Relaxed structures from a DFT study of these cases:
- the reaction HfBr3* + Cl* + HBr(g) → HfBr4* + HCl(g) at a top Hf atom (originally bonded to 4 O and 3 Cl) on chlorinated monoclinic HfO2(-111), with 9.2 Cl per nm²
- the reaction HfBr4* → Hf vacancy + HfBr4(g) at a top Hf atom (originally bonded to 4 O and 3 Cl) on chlorinated monoclinic HfO2(-111), with 9.2 Cl per nm²
- the reaction Hf* + 4 Cl* → Hf vacancy + HfCl4(g) at a top Hf atom (originally bonded to 4 O and 3 Cl) on chlorinated monoclinic HfO2(-111), with 9.2 Cl per nm²
- the reaction Hf* + 4 Cl* + 4 HBr(g) → Hf vacancy + HfBr4(g) + 4 HCl(g) at a top Hf atom (originally bonded to 4 O and 3 Cl) on chlorinated monoclinic HfO2(-111), with 9.2 Cl per nm²
- a top Hf atom (originally bonded to 4 O and 3 Cl) carrying 3 Br (the surface has 3 Cl fewer) on chlorinated monoclinic HfO2(-111), with 9.2 Cl per nm²
- a top Hf atom (originally bonded to 4 O and 3 Cl) carrying 4 Br (the surface has 4 Cl fewer) on chlorinated monoclinic HfO2(-111), with 9.2 Cl per nm²

They can include metastable forms and reference structures, such as a clean host or a free molecule. Learned potentials proposed many of the starting structures, and made any amorphous part.

A slab (Br4Cl20Hf36O60), relaxed in r2SCAN+rVV10 with the first 42 atoms held:
120
Lattice="11.8704 0 0 -4.9449 11.0328 0 0 0 30" pbc="T T F"
Cl 4.511 2.11 6
Cl -1.092 5.788 6.001
Cl 5.171 9.465 6
Cl -0.351 2.509 6.469
Cl 5.913 6.187 6.468
Cl 0.31 9.863 6.469
Cl 7.944 3.608 6.684
Cl 2.34 7.286 6.684
Cl -3.265 10.963 6.684
Cl 7.888 0.628 6.99
Cl 2.283 4.305 6.99
Cl -3.322 7.982 6.99
O 10.39 0.469 8.192
Hf 9.594 2.335 8.177
O 4.785 4.146 8.191
Hf 3.989 6.012 8.177
O -0.821 7.824 8.192
Hf -1.616 9.69 8.177
Hf 3.752 2.41 8.281
Hf -1.853 6.087 8.281
Hf 4.413 9.765 8.281
O 4.139 0.48 8.472
O -1.466 4.158 8.473
O 4.799 7.835 8.473
Hf 6.124 0.074 8.667
Hf 0.519 3.752 8.666
Hf 6.784 7.429 8.666
O 1.78 2.051 8.759
O 8.045 5.729 8.76
O 2.44 9.406 8.759
Hf 0.452 0.42 8.874
Hf 6.717 4.098 8.874
Hf 1.112 7.775 8.874
O 5.896 2.092 9.122
O 0.29 5.77 9.121
O 6.556 9.447 9.121
O -0.585 2.196 9.509
O 5.681 5.873 9.509
O 0.076 9.551 9.509
O 8.383 2.891 9.671
O 2.777 6.569 9.671
O -2.828 10.246 9.671
O 3.758 2.928 10.39
O -1.834 6.601 10.398
O 4.435 10.264 10.365
O 6.606 0.203 10.729
O 1.021 3.878 10.754
O 7.296 7.545 10.751
O 0.228 0.284 10.993
O 6.493 3.962 10.984
O 0.881 7.648 10.986
Hf 5.441 2.04 11.248
Hf 6.122 9.342 11.247
Hf -0.16 5.727 11.298
O 4.864 7.755 11.446
O 4.186 0.421 11.465
O -1.389 4.071 11.479
Hf -0.276 2.307 11.638
Hf 0.369 9.666 11.632
Hf 8.54 3.474 11.662
Hf 5.99 5.975 11.675
Hf 2.928 7.188 11.708
Hf -2.689 10.832 11.679
O -1.552 9.053 11.836
Hf 8.377 0.065 11.894
O 9.68 1.659 11.857
O 4.032 5.369 11.862
Hf 2.783 3.78 11.954
Hf -2.783 7.404 11.996
O 1.749 1.839 12.318
O 8.124 5.457 12.253
O 2.388 9.199 12.269
O 7.218 1.944 12.479
O 1.621 5.629 12.546
O -3.983 9.26 12.517
O 4.521 2.859 12.884
O -1.091 6.544 12.905
O 5.094 10.097 12.852
O 6.111 6.223 13.606
O -0.155 2.837 13.701
O 0.484 10.255 13.666
O 8.851 3.503 13.784
O 3.228 7.347 13.797
O -2.384 10.957 13.777
O 7.942 0.034 13.967
O 2.484 3.789 14.088
O 8.582 7.33 14.15
O 0.184 0.064 14.449
Hf 1.48 1.652 14.427
Hf 7.722 5.354 14.359
Hf 7.731 1.984 14.544
Hf 2.197 9.069 14.462
O 6.47 3.691 14.623
Hf 2.253 5.833 14.593
Hf -3.547 9.351 14.59
O 0.875 7.397 14.684
Hf 4.464 3.343 14.838
O -1.553 8.941 14.828
Hf 5.066 10.566 14.774
O 9.667 1.471 15.031
Hf -1.124 6.999 15.017
Hf -0.763 10.781 15.145
O 3.393 1.688 15.241
Hf -1.405 3.391 15.207
O -2.168 5.258 15.158
O 3.992 5.167 15.635
O 3.727 9.377 15.608
Cl 6.429 8.826 16.082
Cl 5.938 1.473 16.224
Cl 0.429 5.005 16.164
Cl 0.288 2.072 16.666
Cl 0.804 9.577 16.659
Cl -2.699 10.545 16.823
Cl 8.677 3.073 16.97
Br 6.978 5.821 17.022
Cl -1.664 7.279 17.356
Br 2.527 7.115 17.514
Hf 4.488 5.588 17.625
Br 3.804 3.256 18.153
Br 5.058 6.34 19.935

A slab (Br4Cl20Hf36O60), relaxed in r2SCAN+rVV10 with the first 42 atoms held:
120
Lattice="11.8704 0 0 -4.9449 11.0328 0 0 0 30" pbc="T T F"
Cl 4.511 2.11 6
Cl -1.092 5.788 6.001
Cl 5.171 9.465 6
Cl -0.351 2.509 6.469
Cl 5.913 6.187 6.468
Cl 0.31 9.863 6.469
Cl 7.944 3.608 6.684
Cl 2.34 7.286 6.684
Cl -3.265 10.963 6.684
Cl 7.888 0.628 6.99
Cl 2.283 4.305 6.99
Cl -3.322 7.982 6.99
O 10.39 0.469 8.192
Hf 9.594 2.335 8.177
O 4.785 4.146 8.191
Hf 3.989 6.012 8.177
O -0.821 7.824 8.192
Hf -1.616 9.69 8.177
Hf 3.752 2.41 8.281
Hf -1.853 6.087 8.281
Hf 4.413 9.765 8.281
O 4.139 0.48 8.472
O -1.466 4.158 8.473
O 4.799 7.835 8.473
Hf 6.124 0.074 8.667
Hf 0.519 3.752 8.666
Hf 6.784 7.429 8.666
O 1.78 2.051 8.759
O 8.045 5.729 8.76
O 2.44 9.406 8.759
Hf 0.452 0.42 8.874
Hf 6.717 4.098 8.874
Hf 1.112 7.775 8.874
O 5.896 2.092 9.122
O 0.29 5.77 9.121
O 6.556 9.447 9.121
O -0.585 2.196 9.509
O 5.681 5.873 9.509
O 0.076 9.551 9.509
O 8.383 2.891 9.671
O 2.777 6.569 9.671
O -2.828 10.246 9.671
O 3.754 2.943 10.391
O -1.834 6.605 10.384
O 4.436 10.277 10.381
O 6.619 0.205 10.731
O 1.015 3.866 10.75
O 7.299 7.55 10.744
O 0.234 0.289 10.994
O 6.503 3.959 10.998
O 0.881 7.65 10.985
Hf 6.136 9.347 11.241
Hf 5.419 2.067 11.294
Hf -0.157 5.71 11.285
O 4.864 7.773 11.43
O 4.186 0.424 11.453
O -1.404 4.067 11.474
Hf -0.267 2.311 11.636
Hf 0.372 9.672 11.612
Hf 8.536 3.458 11.671
Hf 5.996 5.995 11.686
Hf 2.93 7.183 11.678
Hf -2.681 10.846 11.668
O -1.548 9.057 11.842
Hf 8.381 0.05 11.919
O 9.679 1.651 11.864
O 4.049 5.397 11.87
Hf 2.826 3.776 11.986
Hf -2.776 7.397 11.976
O 1.763 1.85 12.32
O 8.114 5.455 12.255
O 2.397 9.212 12.252
O 7.218 1.879 12.533
O 1.618 5.605 12.51
O -3.972 9.268 12.513
O 4.52 2.915 12.891
O -1.106 6.522 12.881
O 5.126 10.103 12.87
O 6.181 6.418 13.605
O 0.534 10.262 13.635
O -0.154 2.832 13.686
O 3.153 7.364 13.735
O 8.833 3.476 13.784
O -2.357 10.965 13.761
O 3.059 10.972 14.107
O 2.455 3.799 14.165
O -3.235 7.378 14.156
O 0.204 0.064 14.425
Hf 1.546 1.7 14.428
Hf 7.72 5.364 14.37
Hf 2.178 9.032 14.401
Hf -3.454 9.387 14.55
Hf 7.7 1.973 14.571
O 6.46 3.72 14.589
Hf 2.158 5.819 14.565
O 0.809 7.45 14.56
Hf 5.157 10.587 14.773
O -1.497 8.998 14.859
O 9.662 1.451 15.048
Hf 4.462 3.525 15.045
Hf -1.163 7.021 14.988
O 3.493 1.719 15.07
O -2.21 5.27 15.116
Hf -0.689 10.856 15.126
Hf -1.428 3.391 15.169
O 4.094 5.556 15.255
O 4.015 8.973 15.516
Cl 0.304 4.984 16.076
Cl 5.986 1.488 16.284
Hf 4.665 7.215 16.4
Cl 0.302 2.078 16.633
Br 6.689 9.148 16.573
Cl 0.981 9.61 16.592
Br 6.907 5.856 16.879
Cl -2.487 10.725 16.861
Cl 8.673 3.118 16.95
Br 2.309 6.824 17.253
Cl -1.627 7.321 17.338
Cl 3.87 3.579 17.399
Br 4.929 7.715 18.902

A slab (Br4Cl20Hf36O60), relaxed in r2SCAN+rVV10 with the first 42 atoms held:
120
Lattice="11.8704 0 0 -4.9449 11.0328 0 0 0 30" pbc="T T F"
Cl 4.511 2.11 6
Cl -1.092 5.788 6.001
Cl 5.171 9.465 6
Cl -0.351 2.509 6.469
Cl 5.913 6.187 6.468
Cl 0.31 9.863 6.469
Cl 7.944 3.608 6.684
Cl 2.34 7.286 6.684
Cl -3.265 10.963 6.684
Cl 7.888 0.628 6.99
Cl 2.283 4.305 6.99
Cl -3.322 7.982 6.99
O 10.39 0.469 8.192
Hf 9.594 2.335 8.177
O 4.785 4.146 8.191
Hf 3.989 6.012 8.177
O -0.821 7.824 8.192
Hf -1.616 9.69 8.177
Hf 3.752 2.41 8.281
Hf -1.853 6.087 8.281
Hf 4.413 9.765 8.281
O 4.139 0.48 8.472
O -1.466 4.158 8.473
O 4.799 7.835 8.473
Hf 6.124 0.074 8.667
Hf 0.519 3.752 8.666
Hf 6.784 7.429 8.666
O 1.78 2.051 8.759
O 8.045 5.729 8.76
O 2.44 9.406 8.759
Hf 0.452 0.42 8.874
Hf 6.717 4.098 8.874
Hf 1.112 7.775 8.874
O 5.896 2.092 9.122
O 0.29 5.77 9.121
O 6.556 9.447 9.121
O -0.585 2.196 9.509
O 5.681 5.873 9.509
O 0.076 9.551 9.509
O 8.383 2.891 9.671
O 2.777 6.569 9.671
O -2.828 10.246 9.671
O 3.772 2.916 10.376
O -1.839 6.628 10.372
O 4.425 10.272 10.406
O 6.638 0.192 10.739
O 1.013 3.865 10.726
O 7.279 7.562 10.763
O 0.23 0.292 10.987
O 6.497 3.945 11.004
O 0.891 7.663 10.986
Hf 5.476 2.024 11.249
Hf -0.176 5.722 11.276
Hf 6.101 9.372 11.292
O 4.204 0.426 11.445
O -1.41 4.08 11.454
O 4.853 7.761 11.459
Hf -0.277 2.307 11.616
Hf 0.389 9.678 11.637
Hf 8.532 3.462 11.671
Hf 5.989 6 11.695
Hf 2.923 7.167 11.686
Hf -2.671 10.856 11.652
O 9.679 1.67 11.825
Hf 2.781 3.768 11.911
O 4.043 5.362 11.86
O -1.536 9.072 11.854
Hf 8.437 0.038 12
Hf -2.784 7.423 11.961
O 8.092 5.485 12.235
O 1.766 1.84 12.282
O 2.412 9.188 12.311
O 1.592 5.596 12.483
O -3.956 9.306 12.504
O 7.238 1.85 12.555
O 4.514 2.866 12.851
O -1.111 6.537 12.867
O 5.135 10.135 12.93
O -0.09 2.898 13.634
O 6.118 6.36 13.651
O 3.169 7.248 13.749
O 0.534 10.292 13.652
O 8.826 3.536 13.754
O -2.33 11.027 13.769
O 2.457 3.78 14.06
O -3.239 7.394 14.123
O 3.052 10.959 14.217
Hf 7.745 5.371 14.349
Hf 1.528 1.712 14.409
Hf 2.228 8.999 14.429
O 0.218 0.069 14.505
O 6.496 3.695 14.473
Hf 2.129 5.773 14.548
O 0.811 7.456 14.539
Hf -3.453 9.416 14.528
Hf 7.755 1.967 14.612
O 9.745 1.547 14.751
Hf 4.512 3.449 14.764
O -1.495 9.032 14.865
Hf -1.157 7.059 14.974
Hf 5.15 10.63 15.019
Hf -1.399 3.432 15.089
O -2.189 5.308 15.093
Hf -0.69 10.881 15.149
O 3.439 1.795 15.212
O 4.021 5.322 15.416
O 4.108 8.811 15.373
Cl 0.313 5.004 16.096
Cl 5.878 1.712 16.341
Hf 4.718 7.122 16.313
Br 6.841 8.906 16.535
Cl 0.307 2.113 16.601
Cl 1.035 9.733 16.582
Cl 8.728 3.114 16.855
Br 6.862 5.636 16.879
Cl -2.457 10.716 16.907
Br 2.32 6.904 17.19
Cl 9.297 0.017 17.274
Cl -1.589 7.327 17.331
Br 4.981 7.578 18.826

A slab (Br4Cl20Hf36O60), relaxed in r2SCAN+rVV10 with the first 42 atoms held:
120
Lattice="11.8704 0 0 -4.9449 11.0328 0 0 0 30" pbc="T T F"
Cl 4.511 2.11 6
Cl -1.092 5.788 6.001
Cl 5.171 9.465 6
Cl -0.351 2.509 6.469
Cl 5.913 6.187 6.468
Cl 0.31 9.863 6.469
Cl 7.944 3.608 6.684
Cl 2.34 7.286 6.684
Cl -3.265 10.963 6.684
Cl 7.888 0.628 6.99
Cl 2.283 4.305 6.99
Cl -3.322 7.982 6.99
O 10.39 0.469 8.192
Hf 9.594 2.335 8.177
O 4.785 4.146 8.191
Hf 3.989 6.012 8.177
O -0.821 7.824 8.192
Hf -1.616 9.69 8.177
Hf 3.752 2.41 8.281
Hf -1.853 6.087 8.281
Hf 4.413 9.765 8.281
O 4.139 0.48 8.472
O -1.466 4.158 8.473
O 4.799 7.835 8.473
Hf 6.124 0.074 8.667
Hf 0.519 3.752 8.666
Hf 6.784 7.429 8.666
O 1.78 2.051 8.759
O 8.045 5.729 8.76
O 2.44 9.406 8.759
Hf 0.452 0.42 8.874
Hf 6.717 4.098 8.874
Hf 1.112 7.775 8.874
O 5.896 2.092 9.122
O 0.29 5.77 9.121
O 6.556 9.447 9.121
O -0.585 2.196 9.509
O 5.681 5.873 9.509
O 0.076 9.551 9.509
O 8.383 2.891 9.671
O 2.777 6.569 9.671
O -2.828 10.246 9.671
O 3.775 2.915 10.362
O -1.849 6.629 10.362
O 4.416 10.26 10.399
O 6.644 0.178 10.744
O 1.003 3.866 10.723
O 7.265 7.558 10.764
O 0.226 0.293 10.978
O 6.489 3.957 11
O 0.895 7.662 10.986
Hf 5.486 2.011 11.238
Hf -0.184 5.72 11.265
Hf 6.102 9.39 11.28
O 4.213 0.416 11.425
O -1.425 4.087 11.438
O 4.858 7.758 11.499
Hf -0.292 2.308 11.612
Hf -2.664 10.861 11.642
Hf 8.518 3.473 11.671
Hf 5.972 6.014 11.714
Hf 2.917 7.162 11.699
Hf 0.4 9.667 11.654
O 9.664 1.684 11.808
Hf 2.777 3.753 11.889
O 4.06 5.349 11.876
O -1.528 9.068 11.855
Hf 8.437 0.04 12.007
Hf -2.786 7.435 11.95
O 1.762 1.838 12.25
O 8.014 5.521 12.262
O 2.436 9.154 12.347
O 7.245 1.868 12.536
O 1.603 5.598 12.455
O -3.948 9.307 12.485
O 4.5 2.825 12.822
O -1.142 6.508 12.846
O 5.17 10.201 12.889
O -0.082 2.926 13.618
O 0.554 10.311 13.646
O 2.639 0.012 13.742
O 8.851 3.57 13.747
O 6.045 6.444 13.822
O 3.251 7.175 13.798
O 2.443 3.739 14.018
O -3.223 7.399 14.108
O 3.047 10.986 14.194
O 0.249 0.095 14.449
Hf 1.547 1.725 14.382
O 6.508 3.714 14.407
Hf 7.8 5.38 14.379
O 0.797 7.46 14.382
Hf 2.097 5.727 14.524
Hf 2.247 8.987 14.481
Hf -3.432 9.433 14.509
Hf 7.772 1.984 14.598
O 9.759 1.583 14.713
Hf 4.534 3.395 14.728
O -1.475 9.044 14.834
Hf -1.131 7.082 14.944
Hf 5.2 10.678 14.988
Hf -1.368 3.444 15.096
O -2.146 5.32 15.102
O 4.223 8.886 15.141
Hf -0.682 10.893 15.134
O 3.436 1.783 15.227
O 3.993 5.199 15.361
Hf 4.887 7.043 15.684
Cl 0.355 5.016 16.152
Cl 5.9 1.761 16.322
Br 6.861 8.9 16.459
Cl 0.311 2.098 16.581
Cl 0.999 9.8 16.593
Br 6.949 5.641 16.806
Br 2.425 7.132 16.816
Cl 8.77 3.097 16.856
Cl -2.463 10.702 16.878
Cl 4.324 11.007 17.219
Cl -1.518 7.36 17.305
Br 4.964 7.41 18.431

A slab (Br4Cl20Hf36O60), relaxed in r2SCAN+rVV10 with the first 42 atoms held:
120
Lattice="11.8704 0 0 -4.9449 11.0328 0 0 0 30" pbc="T T F"
Cl 4.511 2.11 6
Cl -1.092 5.788 6.001
Cl 5.171 9.465 6
Cl -0.351 2.509 6.469
Cl 5.913 6.187 6.468
Cl 0.31 9.863 6.469
Cl 7.944 3.608 6.684
Cl 2.34 7.286 6.684
Cl -3.265 10.963 6.684
Cl 7.888 0.628 6.99
Cl 2.283 4.305 6.99
Cl -3.322 7.982 6.99
O 10.39 0.469 8.192
Hf 9.594 2.335 8.177
O 4.785 4.146 8.191
Hf 3.989 6.012 8.177
O -0.821 7.824 8.192
Hf -1.616 9.69 8.177
Hf 3.752 2.41 8.281
Hf -1.853 6.087 8.281
Hf 4.413 9.765 8.281
O 4.139 0.48 8.472
O -1.466 4.158 8.473
O 4.799 7.835 8.473
Hf 6.124 0.074 8.667
Hf 0.519 3.752 8.666
Hf 6.784 7.429 8.666
O 1.78 2.051 8.759
O 8.045 5.729 8.76
O 2.44 9.406 8.759
Hf 0.452 0.42 8.874
Hf 6.717 4.098 8.874
Hf 1.112 7.775 8.874
O 5.896 2.092 9.122
O 0.29 5.77 9.121
O 6.556 9.447 9.121
O -0.585 2.196 9.509
O 5.681 5.873 9.509
O 0.076 9.551 9.509
O 8.383 2.891 9.671
O 2.777 6.569 9.671
O -2.828 10.246 9.671
O 3.763 2.902 10.361
O -1.875 6.587 10.422
O 4.454 10.274 10.4
O 6.62 0.188 10.73
O 0.999 3.866 10.735
O 7.282 7.547 10.764
O 0.23 0.266 10.997
O 6.489 3.971 10.963
O 0.883 7.649 10.992
Hf 5.463 2.003 11.229
Hf -0.2 5.716 11.292
Hf 6.11 9.365 11.303
O 4.856 7.762 11.437
O 4.211 0.4 11.515
O -1.419 4.08 11.506
Hf -0.269 2.286 11.597
Hf 5.991 5.963 11.56
Hf 0.384 9.643 11.646
Hf 8.507 3.499 11.732
Hf 2.919 7.19 11.708
Hf -2.678 10.803 11.686
O 4.043 5.373 11.796
O -1.557 9.033 11.829
Hf 8.4 0.092 11.938
O 9.678 1.689 11.871
Hf 2.79 3.775 11.91
Hf -2.791 7.39 12.067
O 1.783 1.809 12.278
O 2.439 9.212 12.266
O 7.937 5.506 12.378
O 7.222 1.954 12.457
O 1.604 5.609 12.476
O -3.963 9.259 12.581
O 4.525 2.891 12.799
O -1.105 6.537 12.925
O 5.159 10.151 12.951
O -0.133 2.766 13.591
O 0.491 9.991 13.683
O 3.075 7.32 13.795
O -2.337 10.979 13.806
O 8.825 3.556 13.852
O 8.038 0.042 14.01
O 2.529 3.732 14.021
Cl 5.691 6.516 13.972
O -3.245 7.297 14.238
Hf 1.522 1.696 14.407
Hf 2.194 9.045 14.44
Hf 1.942 5.726 14.54
O 0.21 0.138 14.599
Hf 7.596 1.966 14.643
O 6.475 3.746 14.729
Hf 7.806 5.344 14.681
Hf -3.475 9.35 14.68
O 5.625 1.343 14.825
Hf 4.534 3.128 14.757
Hf 5.12 10.736 14.914
O 0.131 5.098 14.957
O 0.931 7.504 14.99
O -1.501 8.918 14.966
Hf -1.252 3.523 15.051
Hf -1.076 6.91 15.123
Hf -0.726 10.881 15.136
O 9.669 1.641 15.228
O 3.279 1.716 15.465
O -2.253 5.202 15.515
Cl 6.383 8.725 15.942
O 3.58 9.61 15.89
Cl 3.672 5.065 16.282
Cl 0.493 2.625 16.607
Cl 7.086 5.734 16.92
Cl 0.811 9.856 16.87
Cl -2.721 10.502 16.87
Br 7.434 1.878 17.293
Cl -1.045 7.073 17.496
Hf 3.212 10.079 17.898
Br 10.45 0.083 18.019
Br 3.571 7.731 18.555
Br 2.155 10.754 20.058

A slab (Br4Cl20Hf36O60), relaxed in r2SCAN+rVV10 with the first 42 atoms held:
120
Lattice="11.8704 0 0 -4.9449 11.0328 0 0 0 30" pbc="T T F"
Cl 4.511 2.11 6
Cl -1.092 5.788 6.001
Cl 5.171 9.465 6
Cl -0.351 2.509 6.469
Cl 5.913 6.187 6.468
Cl 0.31 9.863 6.469
Cl 7.944 3.608 6.684
Cl 2.34 7.286 6.684
Cl -3.265 10.963 6.684
Cl 7.888 0.628 6.99
Cl 2.283 4.305 6.99
Cl -3.322 7.982 6.99
O 10.39 0.469 8.192
Hf 9.594 2.335 8.177
O 4.785 4.146 8.191
Hf 3.989 6.012 8.177
O -0.821 7.824 8.192
Hf -1.616 9.69 8.177
Hf 3.752 2.41 8.281
Hf -1.853 6.087 8.281
Hf 4.413 9.765 8.281
O 4.139 0.48 8.472
O -1.466 4.158 8.473
O 4.799 7.835 8.473
Hf 6.124 0.074 8.667
Hf 0.519 3.752 8.666
Hf 6.784 7.429 8.666
O 1.78 2.051 8.759
O 8.045 5.729 8.76
O 2.44 9.406 8.759
Hf 0.452 0.42 8.874
Hf 6.717 4.098 8.874
Hf 1.112 7.775 8.874
O 5.896 2.092 9.122
O 0.29 5.77 9.121
O 6.556 9.447 9.121
O -0.585 2.196 9.509
O 5.681 5.873 9.509
O 0.076 9.551 9.509
O 8.383 2.891 9.671
O 2.777 6.569 9.671
O -2.828 10.246 9.671
O 3.757 2.928 10.385
O -1.87 6.604 10.381
O 4.446 10.269 10.409
O 6.632 0.193 10.739
O 1.014 3.853 10.743
O 7.268 7.543 10.754
O 0.249 0.301 11.007
O 6.493 3.961 10.968
O 0.876 7.645 10.996
Hf 5.448 2.018 11.253
Hf -0.189 5.704 11.276
Hf 6.111 9.372 11.295
O 4.195 0.412 11.451
O -1.416 4.073 11.465
Hf 5.957 5.966 11.548
O 4.861 7.755 11.481
Hf -0.256 2.316 11.641
Hf 0.388 9.662 11.627
Hf 8.534 3.442 11.673
Hf 2.898 7.17 11.729
Hf -2.677 10.847 11.688
O 9.688 1.668 11.834
O 4.045 5.376 11.788
O -1.554 9.057 11.824
Hf 8.409 0.062 11.976
Hf 2.824 3.765 11.993
Hf -2.777 7.441 11.984
O 7.948 5.504 12.315
O 2.43 9.2 12.266
O 1.78 1.865 12.367
O 7.263 1.918 12.494
O 1.572 5.579 12.474
O -3.973 9.282 12.537
O 4.524 2.845 12.83
O -1.177 6.492 12.877
O 5.159 10.13 12.948
O 0.486 10.153 13.612
O -0.144 2.781 13.674
O 8.94 3.581 13.763
O 3.048 7.274 13.789
O -2.366 10.98 13.779
Cl 5.651 6.424 14.082
O -3.269 7.326 14.137
O 3.076 10.997 14.102
O 2.717 3.964 14.204
Hf 7.871 5.3 14.368
Hf 2.159 9.035 14.417
Hf 1.452 1.647 14.477
O 6.559 3.775 14.501
O 0.192 0.066 14.632
Hf 7.656 1.979 14.631
Hf 1.825 5.786 14.571
O 0.747 7.572 14.648
Hf -3.451 9.367 14.627
Hf 4.615 3.163 14.891
O -1.512 8.962 14.928
Hf 5.105 10.638 14.942
O 9.725 1.538 15.022
O 0.02 5.109 15.01
Hf -1.168 6.953 15.042
O 5.75 1.419 15.077
Hf -0.679 10.915 15.117
Hf -1.355 3.539 15.175
O 3.292 1.708 15.343
O 9.471 5.303 15.504
O 3.769 9.153 15.74
Cl 6.59 8.581 16.048
Cl 1.005 9.913 16.644
Cl 0.451 2.584 16.666
Cl -2.682 10.575 16.84
Cl 8.325 3.048 16.854
Cl 4.803 4.101 17.057
Br 2.501 6.458 17.093
Cl -1.077 7.172 17.421
Hf 3.945 8.675 17.73
Br 5.091 11.015 17.805
Br 5.584 7.277 18.93
Br 2.439 9.174 19.611

A slab (Br4Cl20Hf36O60), relaxed in r2SCAN+rVV10 with the first 42 atoms held:
120
Lattice="11.8704 0 0 -4.9449 11.0328 0 0 0 30" pbc="T T F"
Cl 4.511 2.11 6
Cl -1.092 5.788 6.001
Cl 5.171 9.465 6
Cl -0.351 2.509 6.469
Cl 5.913 6.187 6.468
Cl 0.31 9.863 6.469
Cl 7.944 3.608 6.684
Cl 2.34 7.286 6.684
Cl -3.265 10.963 6.684
Cl 7.888 0.628 6.99
Cl 2.283 4.305 6.99
Cl -3.322 7.982 6.99
O 10.39 0.469 8.192
Hf 9.594 2.335 8.177
O 4.785 4.146 8.191
Hf 3.989 6.012 8.177
O -0.821 7.824 8.192
Hf -1.616 9.69 8.177
Hf 3.752 2.41 8.281
Hf -1.853 6.087 8.281
Hf 4.413 9.765 8.281
O 4.139 0.48 8.472
O -1.466 4.158 8.473
O 4.799 7.835 8.473
Hf 6.124 0.074 8.667
Hf 0.519 3.752 8.666
Hf 6.784 7.429 8.666
O 1.78 2.051 8.759
O 8.045 5.729 8.76
O 2.44 9.406 8.759
Hf 0.452 0.42 8.874
Hf 6.717 4.098 8.874
Hf 1.112 7.775 8.874
O 5.896 2.092 9.122
O 0.29 5.77 9.121
O 6.556 9.447 9.121
O -0.585 2.196 9.509
O 5.681 5.873 9.509
O 0.076 9.551 9.509
O 8.383 2.891 9.671
O 2.777 6.569 9.671
O -2.828 10.246 9.671
O 3.763 2.899 10.363
O -1.874 6.588 10.422
O 4.453 10.273 10.399
O 6.619 0.187 10.731
O 0.999 3.867 10.736
O 7.281 7.546 10.763
O 0.23 0.267 10.996
O 6.488 3.969 10.963
O 0.884 7.65 10.992
Hf 5.464 2.003 11.23
Hf -0.2 5.716 11.293
Hf 6.109 9.366 11.301
O 4.856 7.76 11.441
O 4.214 0.398 11.523
O -1.419 4.081 11.507
Hf -0.268 2.286 11.596
Hf 5.991 5.962 11.558
Hf 8.506 3.497 11.731
Hf 2.918 7.188 11.706
Hf 0.385 9.643 11.65
Hf -2.678 10.803 11.686
O 4.04 5.371 11.787
O -1.555 9.033 11.833
Hf 8.401 0.092 11.939
O 9.678 1.688 11.87
Hf 2.79 3.774 11.912
Hf -2.793 7.391 12.065
O 1.785 1.809 12.278
O 2.438 9.212 12.269
O 7.937 5.506 12.375
O 7.222 1.951 12.458
O 1.604 5.611 12.478
O -3.964 9.26 12.574
O 4.528 2.891 12.803
O -1.104 6.542 12.926
O 5.155 10.148 12.947
O -0.127 2.773 13.587
O 0.495 9.985 13.699
O 8.821 3.555 13.848
O 3.075 7.32 13.796
O -2.341 10.977 13.806
O 8.04 0.041 14.011
O 2.533 3.737 14.022
Cl 5.674 6.484 13.971
O -3.25 7.298 14.23
Hf 1.52 1.694 14.406
Hf 2.203 9.043 14.444
Hf 1.943 5.727 14.544
O 0.203 0.14 14.584
Hf 7.598 1.965 14.65
O 6.477 3.74 14.737
Hf 7.804 5.342 14.676
Hf -3.481 9.35 14.675
O 5.629 1.34 14.84
Hf 4.535 3.129 14.762
Hf 5.118 10.739 14.913
Hf -1.252 3.525 15.044
O 0.131 5.105 14.951
O 0.938 7.512 15.017
O -1.508 8.918 14.978
Hf -1.077 6.911 15.12
Hf -0.728 10.882 15.137
O 9.676 1.645 15.213
O 3.278 1.717 15.463
O -2.253 5.203 15.498
Cl 6.363 8.705 15.903
O 3.567 9.619 15.904
Cl 3.665 5.064 16.294
Cl 0.504 2.646 16.599
Cl 7.092 5.739 16.916
Cl -2.775 10.513 16.853
Br 0.698 9.865 17.14
Br 7.482 1.904 17.301
Cl -1.098 7.021 17.499
Br 10.536 0.112 17.939
Hf 3.297 10.094 17.935
Br 3.679 7.754 18.606
Cl 2.492 10.813 20.013
